Relaxed surfaces of CuBe2AlTe4 (I-4)

Miller indices refer to the conventional cell with roughly a = 5.8 Å, c = 11.5 Å. A slab's termination, or an adsorbate's site, needn't be the most stable one. Unless it was free, the lattice is the bulk crystal's, which may come from another functional.

A (102) slab (5 Al, 10 Be, 5 Cu and 20 Te atoms), relaxed in r2SCAN with the first 8 atoms held:
40
Lattice="5.8509 0 0 0 16.5074 0 0 0 22.6834" pbc="T T F"
Te 4.413 14.484 11.257
Te 4.509 2.05 11.41
Be 0 4.106 11.367
Te 4.363 6.059 11.427
Al 0 8.233 11.367
Te 4.268 10.339 11.374
Cu 0 12.36 11.367
Be 0 16.487 11.367
Te 4.265 2.223 7.029
Te 4.459 6.215 6.956
Te 4.181 14.446 7.127
Te 4.25 10.161 7.227
Cu 5.376 0.083 7.748
Be 5.388 4.214 7.757
Be 5.462 8.144 7.784
Al 5.405 12.36 7.923
Al 2.929 2.069 9.238
Cu 3.098 6.15 9.158
Te 1.511 8.236 9.213
Be 2.96 14.49 9.249
Te 1.364 4.201 9.327
Be 2.902 10.249 9.315
Te 1.651 12.372 9.386
Te 1.44 16.401 9.358
Te 1.497 4.126 13.333
Te 1.415 0.085 13.409
Al 2.898 14.414 13.432
Be 2.909 6.206 13.473
Te 1.564 8.243 13.488
Be 2.984 10.256 13.529
Te 1.458 12.229 13.463
Cu 3.154 2.133 13.627
Al 5.229 3.981 14.846
Be 5.432 12.293 14.917
Cu 5.373 8.194 14.963
Be 5.486 16.437 14.963
Te 4.07 6.119 15.613
Te 4.261 10.377 15.562
Te 4.416 14.392 15.58
Te 4.391 1.806 15.9

A (100) slab (4 Al, 8 Be, 4 Cu and 16 Te atoms), relaxed in r2SCAN:
32
Lattice="5.8509 0 0 0 11.6431 0 0 0 25.9114" pbc="T T F"
Te 1.179 9.483 7.1
Te 4.975 7.471 7.273
Be 3.019 8.604 8.569
Be 0.262 5.865 8.787
Cu 0.447 11.127 8.815
Al 2.05 4.094 9.031
Te 1.436 1.507 10.019
Te 4.577 4.353 9.956
Te 4.21 10.276 9.985
Te 1.673 7.266 10.127
Be 2.855 0.081 11.455
Be 5.798 2.816 11.48
Cu 3.038 5.656 11.523
Al 5.84 8.786 11.487
Te 4.357 1.396 12.839
Te 1.324 4.382 12.927
Te 1.601 10.204 12.984
Te 4.42 7.218 13.072
Al 2.936 2.964 14.424
Be 2.979 8.637 14.432
Cu 5.739 11.478 14.388
Be 0.071 5.902 14.456
Te 1.253 1.445 15.784
Te 4.567 4.454 15.927
Te 1.49 7.329 15.892
Te 4.199 10.175 15.956
Al 0.876 9.915 16.88
Be 2.663 0.043 17.125
Cu 2.478 5.305 17.097
Be 5.757 2.782 17.343
Te 3.802 1.649 18.639
Te 1.747 3.662 18.812

A (110) slab (3 Al, 6 Be, 3 Cu and 12 Te atoms), relaxed in r2SCAN with the first 8 atoms held:
24
Lattice="7.1419 0 0 -2.3486 6.7447 0 0 0 24.7734" pbc="T T F"
Te 0.08 2.564 11.267
Cu 0 0 11.37
Be 2.397 3.372 11.37
Te 2.399 5.826 11.473
Be 3.571 0 13.439
Te 3.494 2.466 13.372
Al -1.174 3.372 13.439
Te -1.132 6.006 13.506
Te 2.427 6.008 7.042
Te -0.152 2.545 7.19
Be 6.799 0.286 7.778
Cu 2.019 3.637 7.812
Be -1.153 3.359 9.202
Te -1.233 5.83 9.248
Al 1.25 6.712 9.218
Te 3.64 2.606 9.436
Te 2.469 5.852 15.407
Be 4.752 6.743 15.518
Te 0.01 2.473 15.638
Cu 2.56 3.093 15.708
Al 3.179 0.619 16.738
Be 5.681 3.68 17.071
Te -1.27 6.027 17.62
Te 3.705 2.783 18.032

A (103) slab (8 Al, 16 Be, 8 Cu and 32 Te atoms), relaxed in r2SCAN with the first 22 atoms held:
64
Lattice="10.9304 0 0 3.1319 11.275 0 0 0 27.1968" pbc="T T F"
Te 1.509 0.974 11.621
Te 3.075 6.612 11.621
Be 4.667 4.776 11.981
Be 6.233 10.414 11.981
Te 5.333 0.063 12.423
Te 6.899 5.7 12.423
Al 8.566 3.693 12.79
Al 10.132 9.331 12.79
Te 10.978 4.666 13.21
Te 12.544 10.303 13.21
Cu 1.535 2.61 13.598
Cu 3.101 8.247 13.598
Te 3.947 3.432 13.907
Te 5.513 9.069 13.907
Be 5.434 1.527 14.407
Be 7 7.164 14.407
Te 7.741 2.279 14.855
Te 9.307 7.917 14.855
Be 9.333 0.444 15.216
Be 10.899 6.081 15.216
Te 0.635 1.368 15.657
Te 2.201 7.005 15.657
Te 2.664 1.055 7.311
Te 4.08 6.526 7.346
Cu 3.717 11.271 7.921
Te 7.866 5.335 8.124
Te 9.413 11.012 8.075
Be 5.555 5.071 8.458
Be 7.126 10.679 8.464
Te 11.599 4.487 9.082
Be 10.732 9.503 9.21
Be 9.293 3.888 9.258
Te 13.105 9.968 9.26
Al 3.914 7.905 9.439
Al 2.286 2.455 9.509
Te 4.752 3.342 10.01
Te 6.306 8.989 9.996
Cu 6.191 1.185 10.225
Cu 7.748 6.827 10.221
Te 8.593 2.094 10.701
Te 10.147 7.735 10.704
Be 11.733 5.831 11.118
Be 10.154 0.236 11.192
Al 3.83 4.972 16.047
Al 5.428 10.652 15.981
Te 4.747 0.247 16.446
Te 6.326 5.855 16.436
Cu 9.323 9.367 17.013
Cu 7.783 3.67 17.05
Te 10.162 4.75 17.156
Te 11.729 10.387 17.153
Be 0.82 2.863 17.673
Be 13.204 8.37 17.722
Be 4.786 2.072 17.952
Be 6.506 7.614 17.999
Te 4.64 9.135 18.031
Te 3.07 3.684 18.204
Al 8.694 1.319 18.543
Al 10.372 6.879 18.686
Te 6.679 2.716 19.217
Te 8.345 8.347 19.222
Cu 4.073 11.152 19.257
Te 10.84 1.992 19.816
Te 12.519 7.459 19.813
